Relaxed point defects in Bi2OS2 (P4/nmm)

Each is one defect in a periodic cell, named by the atoms that it adds and removes. Nearby atoms may have rearranged, and its site needn't be the most stable one. Unless it was free, the lattice is the bulk crystal's, which may come from another functional.

One interstitial Bi atom (Bi33O16S32, charge +2, atomic moments summing to 0.7 μB), loosely relaxed in r2SCAN+rVV10:
81
Lattice="7.896 7.896 0 -7.896 7.896 0 0 0 13.9124" pbc="T T T"
O -2.953 2.958 0.049
O -4.931 4.941 0.059
O -0.989 4.961 0.058
O -2.925 6.903 0.058
O 0.961 6.912 0.056
O 4.971 6.91 0.058
O -0.976 8.848 0.066
O 2.965 8.872 0.06
O 6.907 8.851 0.058
O 0.987 10.854 0.056
O -0.976 12.862 0.066
O 0.962 14.797 0.056
O 0.814 2.958 0.22
O 2.962 5.1 0.227
O -4.935 8.713 0.227
O -2.796 10.854 0.217
Bi -2.982 4.904 1.321
Bi 1.02 8.905 1.323
Bi 4.914 8.91 1.321
Bi 1.02 12.804 1.324
Bi 0.874 5.045 1.434
Bi -7.023 8.768 1.434
Bi -2.846 8.768 1.426
Bi -2.846 12.942 1.427
S 2.923 2.958 2.474
S 2.96 10.854 2.638
S -1.046 2.959 2.668
S -4.935 6.859 2.671
S -0.994 6.91 2.661
S 6.902 6.903 2.661
S 2.961 6.953 2.672
S -0.949 10.855 2.674
Bi -4.914 10.854 5.016
Bi -1.014 2.958 5.175
Bi -4.932 6.873 5.178
Bi -0.984 6.907 5.189
Bi 2.964 6.939 5.179
Bi -0.944 10.854 5.182
Bi 2.972 10.853 5.16
Bi -0.984 14.801 5.189
S 0.953 0.959 5.399
S 0.953 4.957 5.4
S -2.976 4.926 5.545
S 4.906 4.923 5.464
S -2.99 8.89 5.464
S 0.969 8.88 5.546
S 4.921 8.884 5.545
S 0.97 12.826 5.545
S 2.702 2.959 7.818
S -1.036 2.957 8.436
S -4.959 6.914 8.443
S -1.042 6.939 8.427
S 2.937 6.898 8.444
S 6.855 6.872 8.427
S -0.998 10.854 8.445
S 2.947 10.854 8.464
Bi 0.912 0.931 8.585
Bi 0.912 4.985 8.587
Bi -2.908 8.841 8.623
Bi -2.909 12.867 8.623
Bi -2.991 4.92 8.875
Bi 1.016 8.898 8.877
Bi 4.905 8.892 8.875
Bi 1.016 12.81 8.877
Bi -4.81 10.852 10.68
S 1.074 4.864 11.167
S -6.823 8.947 11.166
S -2.922 8.863 11.223
S -2.923 12.843 11.224
S -2.964 4.916 11.376
S 1.015 8.896 11.376
S 4.932 8.896 11.376
S 1.015 12.812 11.376
Bi -0.991 2.959 12.75
Bi 2.965 10.854 12.672
Bi -4.935 6.899 12.758
Bi -0.986 6.908 12.752
Bi 2.961 6.914 12.759
Bi -0.974 10.855 12.762
Bi -0.986 14.802 12.751
Bi 2.951 2.959 13.572

O in place of one Bi atom (Bi31O17S32, charge +1), loosely relaxed in r2SCAN+rVV10:
80
Lattice="7.896 7.896 0 -7.896 7.896 0 0 0 13.9124" pbc="T T T"
O 2.968 4.961 0.014
O -2.94 10.865 -0.001
Bi 0.99 4.936 1.237
Bi -6.905 8.877 1.204
Bi -2.962 8.886 1.232
Bi 0.991 8.889 1.243
Bi 4.965 8.895 1.24
Bi 1.006 12.852 1.238
Bi -2.957 4.93 1.277
Bi 4.95 4.952 1.27
S -0.994 2.959 2.597
S 2.959 2.97 2.607
S -4.94 6.894 2.604
S -1 6.906 2.572
S 2.968 6.911 2.595
S 2.963 10.848 2.57
S -0.991 10.863 2.593
S -0.985 14.802 2.574
Bi -0.977 2.924 5.129
Bi -4.964 6.9 5.137
Bi -0.998 6.892 5.08
Bi 2.967 6.892 5.113
Bi -4.966 10.824 5.098
Bi -0.999 10.845 5.106
Bi 2.963 10.84 5.088
Bi -0.977 14.802 5.095
S 0.92 0.95 5.517
S -3.016 4.916 5.467
S 0.93 4.927 5.477
S 4.865 4.895 5.479
S -3.027 8.866 5.485
S 0.931 8.864 5.457
S 4.881 8.865 5.471
S 0.926 12.801 5.467
S -1.027 2.989 8.385
S -4.996 6.869 8.394
S -1.048 6.889 8.392
S 2.914 6.922 8.429
S -1.066 10.803 8.424
S 2.91 10.811 8.393
S -1.115 14.651 8.41
Bi -2.999 4.914 8.718
Bi 0.913 4.89 8.778
Bi -2.983 8.8 8.766
Bi 1.023 8.886 8.787
Bi 5.061 8.894 8.787
Bi -2.929 12.835 8.809
Bi 1.043 12.917 8.787
S 2.71 2.747 9.057
O -6.323 9.411 9.495
S -6.7 9.07 11.058
S -2.948 4.919 11.28
S 0.947 4.974 11.287
S -2.941 8.85 11.274
S 1.012 8.892 11.299
S 4.963 8.895 11.295
S 1.025 12.842 11.294
S -2.915 12.866 11.322
Bi -1.029 3.001 12.645
Bi -4.886 6.853 12.641
Bi -0.988 6.903 12.643
Bi 2.96 10.849 12.634
Bi -1.032 14.756 12.643
Bi 2.991 2.998 12.668
Bi 2.955 6.928 12.652
Bi -0.973 10.85 12.654
O -0.956 0.995 13.863
O -2.947 2.966 13.893
O 1 2.972 13.866
O -4.924 4.931 13.901
O -0.992 4.936 13.899
O -6.887 6.93 13.851
O -2.959 6.902 13.9
O 0.977 6.911 13.89
O 4.959 6.91 13.889
O -4.928 8.899 13.865
O -0.989 8.882 13.9
O 2.971 8.877 13.906
O 0.989 10.86 13.895
O -0.979 12.846 13.897

O in place of one Bi atom (Bi31O17S32, charge +3), loosely relaxed in r2SCAN+rVV10:
80
Lattice="7.896 7.896 0 -7.896 7.896 0 0 0 13.9124" pbc="T T T"
O -2.992 3.002 0.018
O 4.88 6.904 0.016
O -0.993 8.908 0.011
O -1.046 12.847 0.025
O -6.222 9.476 0.613
Bi -3.033 5.039 1.211
Bi 4.972 5.007 1.225
Bi 0.983 5.167 1.183
Bi 4.919 8.855 1.196
Bi -2.815 8.88 1.254
Bi 1.023 8.99 1.268
Bi 0.966 12.961 1.27
S 6.857 6.87 2.548
S 2.859 6.83 2.616
S -4.971 6.937 2.559
S -0.983 6.936 2.601
S -1.065 10.807 2.594
S 2.938 10.867 2.581
S -0.075 2.541 2.877
S 1.891 2.688 2.918
Bi -4.927 6.784 5.041
Bi -1.048 14.682 5.046
Bi 2.908 6.846 5.146
Bi -1.027 6.876 5.147
Bi -1.027 10.792 5.11
Bi 2.927 10.811 5.075
S -2.923 4.886 5.414
S 5.004 8.88 5.4
S -2.957 12.787 5.439
S 0.999 12.789 5.447
S 1.003 8.838 5.478
S -2.972 8.858 5.46
Bi -0.958 2.833 5.55
Bi -5.053 10.718 5.607
S 1.022 4.924 5.653
S -6.893 8.846 5.877
S -0.976 2.925 8.396
S -4.923 6.886 8.446
S -0.98 6.892 8.43
S 2.958 6.891 8.414
S -4.942 10.827 8.438
S -0.983 10.843 8.402
S 2.97 10.84 8.37
S -0.993 14.775 8.417
Bi 4.899 8.865 8.747
Bi -2.92 12.839 8.737
Bi 1.017 12.814 8.712
Bi -2.996 4.944 8.791
Bi -2.916 8.854 8.83
Bi 0.995 8.894 8.799
Bi 0.997 4.982 8.859
Bi -6.917 8.778 8.915
S 1.04 12.823 11.249
S -2.948 4.937 11.307
S 4.971 4.995 11.267
S -2.954 8.905 11.332
S 0.98 8.904 11.311
S 4.919 8.962 11.255
S 0.984 0.993 11.4
S 0.996 4.936 11.36
Bi 3.162 3.172 12.415
Bi -1.164 2.883 12.648
Bi -5.11 6.795 12.556
Bi -1.033 6.916 12.615
Bi 2.946 6.963 12.604
Bi 2.918 10.871 12.639
Bi 6.968 7.018 12.705
Bi -0.97 10.905 12.664
O 2.93 4.966 13.834
O 6.709 8.913 13.844
O 0.977 14.653 13.796
O 1.224 2.757 13.873
O -0.978 4.936 13.9
O -4.915 4.956 13.9
O -2.978 6.965 13.907
O 0.984 6.988 13.873
O 2.98 8.897 13.904
O -5.051 9.019 13.858
O -2.989 10.866 13.87
O 0.982 10.891 13.902

O in place of one Bi atom (Bi31O17S32, charge -1, atomic moments summing to 1.4 μB), loosely relaxed in r2SCAN+rVV10:
80
Lattice="7.896 7.896 0 -7.896 7.896 0 0 0 13.9124" pbc="T T T"
O -2.966 2.966 0.009
O -4.923 4.927 0.014
O -0.996 4.936 0.017
O 2.97 4.935 0.016
O -2.957 6.896 0.009
O 4.928 6.895 0.009
O -2.958 10.862 0.009
O -0.998 12.821 0.014
Bi -6.908 8.873 1.231
Bi 0.989 8.88 1.235
Bi -2.958 4.93 1.319
Bi 0.988 4.911 1.263
Bi -2.979 8.879 1.26
Bi 4.958 8.878 1.26
Bi -2.961 12.827 1.318
Bi 0.988 12.847 1.255
S -1 2.969 2.612
S 2.965 2.968 2.612
S -4.933 6.896 2.612
S -0.994 6.905 2.601
S 2.957 6.905 2.601
S -0.992 10.856 2.6
S 2.955 10.856 2.6
S -0.998 14.791 2.61
Bi -0.992 6.905 5.134
Bi 2.973 6.905 5.135
Bi -0.991 10.856 5.134
Bi 2.971 10.857 5.135
Bi -0.968 2.944 5.165
Bi -4.949 6.924 5.166
Bi -4.946 10.841 5.165
Bi -0.966 14.821 5.165
S 0.981 4.938 5.44
S -2.969 8.881 5.444
S 0.978 8.88 5.446
S 4.932 8.882 5.439
S 0.981 12.825 5.441
S 0.983 0.99 5.451
S -2.971 4.934 5.452
S 4.932 4.937 5.451
S -1.006 3.002 8.339
S 2.985 2.999 8.34
S -4.936 6.902 8.358
S -0.994 6.923 8.391
S 2.976 6.924 8.39
S -0.989 10.843 8.389
S 2.972 10.842 8.389
S -0.981 14.795 8.353
Bi -2.974 4.943 8.712
Bi 4.941 4.943 8.711
Bi 0.987 4.807 8.756
Bi -3.103 8.89 8.757
Bi 0.985 8.887 8.76
Bi 5.072 8.89 8.754
Bi 0.986 12.959 8.755
O 0.996 1.149 9.677
S -6.913 8.857 11.165
S -2.954 4.936 11.303
S 0.991 4.891 11.297
S -2.998 8.881 11.298
S 0.993 8.879 11.303
S 4.988 8.881 11.296
S -2.954 12.828 11.302
S 0.992 12.867 11.297
Bi -0.982 6.908 12.64
Bi 2.951 6.908 12.64
Bi -0.986 10.844 12.637
Bi 2.955 10.844 12.638
Bi -1.058 3.025 12.687
Bi -4.857 6.826 12.68
Bi -4.868 10.921 12.688
Bi -1.067 14.721 12.678
O -0.978 0.983 13.889
O 0.987 2.948 13.885
O -6.908 6.919 13.872
O 0.987 6.898 13.9
O -4.945 8.88 13.889
O -0.995 8.879 13.907
O 2.969 8.878 13.905
O 0.988 10.861 13.897

O in place of one Bi atom (Bi31O17S32, charge -3), relaxed in r2SCAN+rVV10:
80
Lattice="7.896 7.896 0 -7.896 7.896 0 0 0 13.9124" pbc="T T T"
O -0.975 0.987 0.049
O 0.986 2.955 0.044
O -0.978 4.955 0.015
O 2.952 4.957 0.015
O -6.91 6.917 0.041
O -2.946 6.919 0.005
O 4.92 6.919 0.004
O -4.948 8.883 0.049
O 2.964 8.883 -0.001
O -2.946 10.848 0.005
O 4.92 10.848 0.004
O -0.979 12.811 0.014
O 2.953 12.809 0.014
Bi -2.96 4.934 1.228
Bi 4.936 4.936 1.228
Bi -2.959 8.883 1.248
Bi 0.988 8.883 1.222
Bi 4.936 8.883 1.249
Bi 0.987 12.829 1.25
Bi 0.986 0.987 1.331
Bi 0.988 4.938 1.252
S -0.998 2.971 2.629
S 2.964 2.972 2.627
S -4.933 6.899 2.628
S -0.987 6.916 2.636
S 2.952 6.918 2.636
S 6.898 6.9 2.63
S 2.951 10.849 2.635
S -0.987 10.851 2.636
Bi -0.967 2.949 5.172
Bi 2.948 2.948 5.168
Bi -4.949 6.923 5.169
Bi -0.988 6.909 5.155
Bi 2.969 6.91 5.155
Bi -0.988 10.857 5.154
Bi 2.969 10.856 5.155
Bi -0.966 14.818 5.172
S -2.962 4.932 5.438
S 4.936 4.94 5.438
S -6.905 8.884 5.425
S 0.987 4.941 5.461
S -2.967 8.883 5.462
S 0.984 8.883 5.47
S 4.94 8.883 5.462
S 0.987 12.826 5.462
S -0.992 2.989 8.303
S 2.974 2.995 8.304
S -4.928 6.878 8.31
S -0.986 14.78 8.311
S -0.998 6.926 8.414
S 2.978 6.926 8.412
S -0.997 10.838 8.414
S 2.977 10.838 8.412
Bi -2.962 4.934 8.721
Bi 4.937 4.938 8.72
Bi 0.983 4.763 8.78
Bi -3.163 8.883 8.783
Bi 0.981 8.881 8.794
Bi 5.123 8.883 8.78
Bi 0.983 12.996 8.78
O 0.996 1.007 9.882
S -2.956 4.933 11.289
S 0.992 4.863 11.316
S -3.041 8.883 11.317
S 0.991 8.882 11.311
S 5.019 8.883 11.316
S -2.955 12.834 11.289
S 0.992 12.9 11.316
S -6.905 8.884 11.422
Bi -0.926 2.899 12.614
Bi 2.896 2.897 12.615
Bi -4.999 6.972 12.613
Bi 6.969 6.97 12.612
Bi -1.014 6.883 12.659
Bi 2.985 6.884 12.66
Bi -1.015 10.883 12.658
Bi 2.985 10.882 12.659
O 0.985 6.909 13.901
O -0.99 8.883 13.91
O 0.985 10.857 13.901

O in place of one Bi atom (Bi31O17S32, charge +2, atomic moments summing to 0.7 μB), loosely relaxed in r2SCAN+rVV10:
80
Lattice="7.896 7.896 0 -7.896 7.896 0 0 0 13.9124" pbc="T T T"
O -2.975 3 0.022
O 4.888 6.896 0.029
O -0.998 8.903 0.021
O 2.998 8.897 0.002
O -1.049 12.824 0.027
O -6.285 9.436 0.547
Bi -3.032 5.033 1.22
Bi 4.975 4.996 1.233
Bi 0.999 5.153 1.183
Bi 4.944 8.849 1.205
Bi -2.848 8.88 1.245
Bi 1.023 8.977 1.265
Bi 0.964 12.949 1.273
S -4.963 6.917 2.546
S -1.029 14.745 2.548
S 2.867 6.842 2.621
S -0.979 6.933 2.599
S -1.067 10.799 2.598
S 2.952 10.869 2.583
S -0.026 2.745 2.873
S 1.992 2.745 2.925
Bi -4.94 6.802 5.029
Bi -1.048 14.694 5.042
Bi -1.032 6.895 5.14
Bi -1.025 10.801 5.114
Bi 2.934 10.817 5.078
Bi 2.923 6.876 5.151
S -2.929 4.885 5.41
S -2.989 8.851 5.446
S 4.981 8.861 5.378
S -2.987 12.772 5.444
S 0.984 12.779 5.437
Bi -0.925 2.862 5.509
S 0.99 8.843 5.478
Bi 2.824 2.862 5.561
S 0.996 4.927 5.727
S -6.916 8.827 5.808
S -0.975 2.936 8.441
S -4.925 6.884 8.442
S -0.985 6.898 8.44
S 2.962 6.894 8.43
S -0.99 10.84 8.41
S 2.973 10.842 8.379
S -0.999 14.774 8.413
S -4.949 10.835 8.506
Bi 4.906 8.867 8.749
Bi -2.938 12.833 8.745
Bi 1.003 12.811 8.717
Bi -2.988 4.939 8.798
Bi -2.941 8.854 8.826
Bi 0.987 8.889 8.799
Bi 0.987 4.97 8.875
Bi -6.932 8.785 8.882
S 1.034 12.808 11.249
S -2.947 4.939 11.311
S 4.972 4.985 11.274
S -2.958 8.894 11.332
S 0.983 8.897 11.313
S 4.919 8.945 11.257
S 0.997 4.948 11.384
S -6.93 8.855 11.371
Bi 3.146 3.155 12.424
Bi -5.107 6.812 12.568
Bi -1.023 6.907 12.626
Bi 2.96 6.961 12.608
Bi -1.13 2.874 12.653
Bi 6.968 7.004 12.696
Bi -0.967 10.891 12.668
Bi 2.94 10.87 12.653
O 1.196 2.773 13.849
O 2.95 4.96 13.834
O 6.71 8.898 13.83
O -5.062 9.014 13.828
O 0.973 14.632 13.794
O -4.909 4.947 13.904
O -0.968 4.938 13.907
O -2.987 6.964 13.91
O 0.995 6.998 13.874
O -2.993 10.85 13.87
O 0.987 10.879 13.9

O in place of one Bi atom (Bi31O17S32, charge -2, atomic moments summing to 0.7 μB), loosely relaxed in r2SCAN+rVV10:
80
Lattice="7.896 7.896 0 -7.896 7.896 0 0 0 13.9124" pbc="T T T"
O -4.931 4.938 0.014
O -0.99 4.93 0.015
O 2.965 4.931 0.014
O -2.942 6.908 0.014
O 4.914 6.908 0.014
O -4.917 8.883 0.036
O -0.986 8.883 0
O 2.96 8.883 -0.001
O 6.891 8.883 0.036
O -2.943 10.858 0.014
O 4.915 10.858 0.013
O -0.99 12.835 0.015
Bi 0.988 4.91 1.25
Bi 0.988 8.883 1.233
Bi 0.988 12.856 1.248
Bi 0.987 0.986 1.28
Bi -2.959 4.934 1.28
Bi 4.936 4.936 1.281
Bi -2.952 8.883 1.272
Bi 4.93 8.883 1.271
S -1.003 2.969 2.624
S 2.968 2.969 2.624
S -4.929 6.901 2.624
S -0.982 6.903 2.623
S 2.946 6.904 2.622
S 6.894 6.902 2.624
S -0.982 10.863 2.623
S 2.946 10.863 2.622
Bi -0.971 2.949 5.173
Bi -4.944 6.921 5.174
Bi -0.993 6.904 5.152
Bi 2.973 6.904 5.154
Bi -4.944 10.846 5.174
Bi -0.993 10.863 5.152
Bi 2.973 10.863 5.154
Bi -0.97 14.818 5.173
S 0.988 0.988 5.437
S -2.963 4.933 5.448
S 4.934 4.938 5.448
S 0.985 4.94 5.455
S -2.965 8.883 5.455
S 0.982 8.883 5.457
S 4.937 8.883 5.452
S 0.985 12.827 5.456
S -0.989 2.994 8.328
S 2.967 2.99 8.326
S -4.931 6.883 8.328
S -0.986 14.776 8.331
S -0.995 6.93 8.405
S 2.98 6.932 8.4
S -0.995 10.837 8.405
S 2.979 10.836 8.4
Bi -2.968 4.935 8.717
Bi 4.929 4.936 8.717
Bi 0.986 4.793 8.777
Bi -3.141 8.884 8.776
Bi 0.985 8.884 8.784
Bi 5.099 8.884 8.775
Bi 0.987 12.972 8.777
O -6.896 8.892 9.814
S -2.954 4.936 11.301
S 0.99 4.87 11.314
S -6.907 8.88 11.344
S -2.993 8.883 11.316
S 0.99 8.883 11.315
S 4.975 8.883 11.316
S -2.955 12.83 11.302
S 0.99 12.896 11.314
Bi -1.024 2.954 12.66
Bi -4.899 6.918 12.661
Bi -0.991 6.893 12.653
Bi 2.962 6.893 12.652
Bi 6.871 6.916 12.66
Bi -4.899 10.849 12.663
Bi -0.991 10.873 12.652
Bi 2.962 10.873 12.652
O 0.987 2.927 13.903
O -6.91 6.944 13.902
O 0.987 6.896 13.908
O 0.986 10.87 13.908

S in place of one Bi atom (Bi31O16S33, charge +1), loosely relaxed in r2SCAN+rVV10:
80
Lattice="7.896 7.896 0 -7.896 7.896 0 0 0 13.9124" pbc="T T T"
O -4.924 4.941 -0.001
O -0.993 4.935 0.005
O 2.969 4.935 0.005
O -0.989 8.888 0.002
O 2.967 8.887 0.001
O -0.994 12.836 -0.001
Bi 0.988 4.939 1.247
Bi -6.907 8.87 1.211
Bi -2.967 8.885 1.247
Bi 4.944 8.886 1.247
Bi -2.967 4.939 1.288
Bi 0.988 8.891 1.259
Bi -2.953 12.836 1.287
Bi 0.989 12.845 1.251
S -0.984 2.957 2.598
S 2.954 2.958 2.595
S -4.937 6.903 2.591
S -0.994 6.908 2.577
S 2.963 6.907 2.577
S -0.994 10.86 2.584
S 2.961 10.86 2.585
S -0.99 14.798 2.589
Bi -0.965 2.928 5.101
Bi -4.932 6.899 5.116
Bi -0.991 6.899 5.088
Bi 2.977 6.898 5.092
Bi -4.945 10.827 5.099
Bi -0.993 10.85 5.107
Bi 2.979 10.849 5.107
Bi -0.977 14.796 5.113
S -2.963 4.92 5.47
S 0.971 4.93 5.491
S 4.909 4.916 5.476
S -6.923 8.85 5.497
S -2.98 8.87 5.483
S 0.972 8.873 5.47
S 4.927 8.87 5.481
S 0.974 12.815 5.475
S -4.822 6.781 8.439
S -0.999 6.945 8.42
S 2.973 6.947 8.42
S -0.995 10.857 8.428
S 2.97 10.857 8.425
S -1.097 14.677 8.442
S -0.668 2.727 8.581
S 2.645 2.732 8.586
Bi -3.013 4.949 8.777
Bi 0.988 5.074 8.816
Bi -2.984 8.843 8.81
Bi 4.954 8.843 8.81
Bi 0.989 8.975 8.789
Bi -2.913 12.848 8.778
Bi 0.989 12.857 8.806
S 0.989 1.45 9.072
S 0.991 1.084 11.011
S -2.962 4.951 11.295
S 0.992 5.004 11.307
S 4.949 4.95 11.296
S -2.937 8.871 11.309
S 0.993 8.897 11.306
S 4.923 8.869 11.308
S 0.992 12.824 11.309
Bi -1.027 3.001 12.688
Bi 3.001 3.001 12.687
Bi -4.883 6.85 12.666
Bi -0.978 6.921 12.662
Bi 2.953 6.921 12.661
Bi -0.972 10.849 12.65
Bi 2.946 10.848 12.65
Bi -1.038 14.746 12.667
O -0.974 0.995 13.872
O -2.955 2.969 13.907
O 0.987 2.964 13.871
O -6.908 6.922 13.864
O -2.97 6.902 13.907
O 0.988 6.914 13.908
O 4.945 6.903 13.907
O -4.945 8.891 13.871
O -2.966 10.865 13.906
O 0.988 10.863 13.905

Bi in place of one O atom (Bi33O15S32, charge +3), loosely relaxed in r2SCAN+rVV10:
80
Lattice="7.896 7.896 0 -7.896 7.896 0 0 0 13.9124" pbc="T T T"
Bi -6.464 8.883 0.247
Bi -2.975 4.957 1.139
Bi 0.98 4.971 1.139
Bi -2.976 12.809 1.139
Bi 0.98 12.795 1.139
Bi 4.973 8.883 1.18
Bi -2.77 8.883 1.325
Bi 1.049 8.883 1.254
S 2.963 6.941 2.527
S 2.963 10.825 2.527
S -1.057 6.968 2.551
S -1.057 10.798 2.551
S 2.835 2.877 2.677
S -1.095 3.074 2.684
S -5.061 6.993 2.677
S -1.095 14.692 2.684
Bi 0.624 0.987 3.002
Bi 2.946 6.931 5.037
Bi 2.946 10.835 5.037
Bi -0.983 6.941 5.093
Bi -0.983 10.826 5.093
Bi 2.975 2.974 5.228
Bi -4.921 6.896 5.228
Bi -1.044 3.024 5.284
Bi -1.044 14.742 5.284
S 1.048 8.883 5.445
S -2.872 4.916 5.516
S 1.059 4.937 5.455
S -2.867 8.883 5.502
S 5.003 8.883 5.483
S 1.059 12.829 5.455
S -2.872 12.851 5.516
S -6.625 8.883 6.017
S -0.945 2.972 8.441
S -0.946 6.92 8.377
S 3.016 6.913 8.352
S -0.946 10.846 8.378
S 3.016 10.853 8.352
S -0.945 14.794 8.441
S -4.884 6.884 8.518
S -4.884 10.882 8.518
Bi -2.973 4.941 8.683
Bi 4.923 4.929 8.683
Bi 1.002 4.969 8.693
Bi 4.923 8.883 8.748
Bi 1.002 12.797 8.693
Bi 0.962 0.987 8.825
Bi -2.958 8.883 8.815
Bi 0.987 8.883 8.75
S -2.958 4.92 11.242
S 4.938 4.949 11.242
S 1.024 5.013 11.223
S 1.024 12.753 11.223
S -6.839 8.883 11.339
S -2.986 8.883 11.32
S 0.988 8.883 11.278
S 4.946 8.883 11.266
Bi 3.028 3.31 12.314
Bi -4.868 6.56 12.314
Bi -1.011 2.99 12.563
Bi -1.014 6.952 12.619
Bi 2.948 6.997 12.573
Bi -1.015 10.814 12.619
Bi 2.948 10.769 12.574
Bi -1.011 14.776 12.563
O 0.983 3.158 13.712
O 0.983 14.608 13.712
O -0.83 0.987 13.78
O 2.987 5.002 13.81
O -3.041 6.947 13.841
O 0.987 6.931 13.844
O -3.042 10.818 13.841
O 0.987 10.835 13.844
O 2.987 12.764 13.81
O -2.913 2.936 13.85
O -1.036 4.979 13.857
O 4.983 6.934 13.85
O -0.984 8.883 13.911
O 2.984 8.883 13.891
O -1.036 12.787 13.857

Bi in place of one O atom (Bi33O15S32, charge +5), loosely relaxed in r2SCAN+rVV10:
80
Lattice="7.896 7.896 0 -7.896 7.896 0 0 0 13.9124" pbc="T T T"
O -1.047 4.984 0.04
O 4.893 6.894 0.044
O 2.996 8.88 0.049
O 6.823 8.879 0.004
O 4.893 10.863 0.042
O -1.053 12.772 0.04
O 1.048 6.911 0.077
O -2.935 10.51 0.138
O 1.049 10.854 0.076
O -2.927 7.266 0.152
O -0.828 8.882 0.282
Bi 0.993 4.884 1.234
Bi 4.835 4.891 1.217
Bi -3.062 4.951 1.221
Bi 0.991 12.875 1.233
Bi 0.682 0.998 1.378
Bi 1.162 8.882 1.401
Bi 4.907 8.871 1.355
Bi -2.385 8.861 1.993
S -4.938 6.984 2.537
S -4.945 10.775 2.537
S -0.941 2.905 2.575
S 3.053 6.827 2.612
S 6.955 6.959 2.573
S 3.054 10.936 2.612
S -0.861 6.816 2.749
S -0.866 10.945 2.742
Bi -4.899 6.897 5.041
Bi -4.901 10.863 5.039
Bi -0.951 2.928 5.146
Bi 3.04 6.903 5.145
Bi 3.044 10.861 5.147
Bi -0.952 14.833 5.141
Bi -0.91 6.905 5.313
Bi -0.913 10.858 5.302
S 0.978 0.984 5.501
S -2.96 4.934 5.499
S 0.993 4.924 5.521
S -2.958 8.88 5.483
S 1.003 8.881 5.537
S 4.95 8.88 5.501
S -2.961 12.824 5.496
S 0.994 12.834 5.516
S -0.978 2.971 8.387
S -0.969 6.915 8.445
S 2.975 6.906 8.413
S -0.968 10.842 8.446
S 2.977 10.85 8.413
S -0.979 14.784 8.387
S 2.954 2.958 8.537
Bi 0.919 4.953 8.499
S -4.941 6.901 8.534
Bi 0.918 12.807 8.495
Bi -3.082 8.878 8.571
Bi 0.904 0.978 8.777
Bi -3.016 4.916 8.79
Bi 4.88 4.947 8.781
Bi 4.873 8.877 8.769
Bi 0.954 8.878 8.864
S 0.802 5.123 11.16
S -2.729 8.878 11.193
S 0.802 12.63 11.158
S 0.948 0.981 11.304
S -3.04 4.94 11.328
S 4.851 4.923 11.322
S 4.907 8.881 11.313
S 0.983 8.879 11.395
Bi 2.5 3.552 12.112
Bi -5.407 6.318 12.114
Bi -1.12 2.979 12.681
Bi 6.777 6.887 12.682
Bi 2.965 7.023 12.653
Bi 2.967 10.74 12.653
Bi -0.929 6.987 12.842
Bi -0.93 10.772 12.84
Bi -4.141 8.883 13.261
O 0.941 3.015 13.786
O 2.933 4.924 13.807
O 2.937 12.835 13.809
O 0.939 14.734 13.778

Bi in place of one O atom (Bi33O15S32, charge +4, atomic moments summing to 0.8 μB), loosely relaxed in r2SCAN+rVV10:
80
Lattice="7.896 7.896 0 -7.896 7.896 0 0 0 13.9124" pbc="T T T"
O -0.978 8.883 0.005
O 2.99 8.883 0
Bi -6.522 8.883 0.123
Bi 0.995 4.981 1.14
Bi 0.995 12.785 1.14
Bi -2.968 4.957 1.151
Bi 4.966 8.883 1.214
Bi -2.968 12.809 1.151
Bi -2.752 8.883 1.347
Bi 1.051 8.883 1.272
S 2.973 6.946 2.536
S 2.973 10.82 2.536
S -1.048 6.97 2.558
S -1.048 10.796 2.558
S 2.896 2.917 2.668
S -5 6.953 2.668
S -1.032 3.002 2.756
S 6.864 6.867 2.756
Bi 0.77 0.987 2.942
Bi 2.932 6.934 5.047
Bi 2.932 10.832 5.047
Bi -0.996 6.949 5.102
Bi -0.996 10.818 5.102
Bi 2.984 3.018 5.217
Bi -4.913 6.852 5.217
Bi -1.083 3.048 5.349
Bi 6.813 6.822 5.349
S 1.023 4.945 5.455
S -2.938 4.957 5.511
S -2.918 8.883 5.496
S 1.02 8.883 5.459
S 4.977 8.883 5.524
S -2.938 12.809 5.511
S 1.023 12.821 5.455
S -6.861 8.883 5.791
S -0.947 6.919 8.372
S 3.008 6.911 8.352
S -0.947 10.847 8.372
S 3.009 10.856 8.352
S -0.953 2.968 8.466
S -4.901 6.906 8.463
S -4.901 10.86 8.463
S -0.953 14.798 8.466
Bi -2.972 4.945 8.659
Bi 4.924 4.925 8.659
Bi 1.007 4.978 8.695
Bi 1.007 12.788 8.695
Bi 0.977 0.987 8.782
Bi -2.943 8.883 8.819
Bi 0.991 8.883 8.759
Bi 4.918 8.883 8.771
S -2.947 4.911 11.229
S 1.036 5.023 11.225
S 4.949 4.959 11.229
S 1.036 12.743 11.226
S -6.827 8.883 11.3
S -2.989 8.883 11.328
S 0.991 8.883 11.286
S 4.95 8.883 11.292
Bi 3.059 3.348 12.303
Bi -4.837 6.522 12.303
Bi -1.03 3.025 12.562
Bi -1.005 6.962 12.623
Bi 2.952 7.013 12.582
Bi -1.006 10.804 12.623
Bi 2.952 10.753 12.582
Bi -1.03 14.741 12.562
O 0.993 3.17 13.696
O 0.993 14.597 13.696
O -0.813 0.987 13.786
O 3.003 5.011 13.819
O -3.04 6.935 13.848
O -3.041 10.83 13.848
O 3.003 12.754 13.819
O -2.899 2.932 13.868
O -1.029 4.976 13.866
O 0.991 6.932 13.851
O 4.997 6.938 13.868
O 0.991 10.834 13.851
O -1.029 12.79 13.866
